Relaxed crystal structures

SrV2O4 (P21/c), relaxed in r2SCAN+U:
{"group": "P2_1/c", "cell": {"a": 3.091, "b": 10.832, "c": 9.455, "beta": 91.06}, "sites": [["Sr", "4e", 0.2419, 0.154, 0.2453], ["V", "4e", 0.2522, 0.1093, 0.5676], ["V", "4e", 0.2544, 0.6046, 0.5781], ["O", "4e", 0.2189, 0.219, 0.9801], ["O", "4e", 0.2487, 0.5716, 0.0738], ["O", "4e", 0.2559, 0.5207, 0.3896], ["O", "4e", 0.2731, 0.6507, 0.7902]]}

SrV2O4 (C2221), relaxed in r2SCAN+U:
{"group": "C222_1", "cell": {"a": 3.118, "b": 9.947, "c": 10.19}, "sites": [["Sr", "4b", 0, 0.1127, 0.25], ["V", "8c", 0.0024, 0.3664, 0.4323], ["O", "4a", 0.0358, 0, 0], ["O", "4b", 0, 0.421, 0.25], ["O", "8c", 0.0074, 0.265, 0.601]]}

SrCaV4O8 (C2), relaxed in r2SCAN+U:
{"group": "C2", "cell": {"a": 3.073, "b": 9.866, "c": 10.091, "beta": 90.27}, "sites": [["Sr", "2a", 0, 0, 0], ["Ca", "2b", 0, 0.2271, 0.5], ["V", "4c", 0.0014, 0.4807, 0.3217], ["V", "4c", 0.0025, 0.7463, 0.1854], ["O", "2a", 0, 0.6937, 0], ["O", "2b", 0, 0.5509, 0.5], ["O", "4c", 0.0089, 0.3788, 0.1519], ["O", "4c", 0.01, 0.8452, 0.3596], ["O", "4c", 0.0303, 0.1129, 0.7477]]}
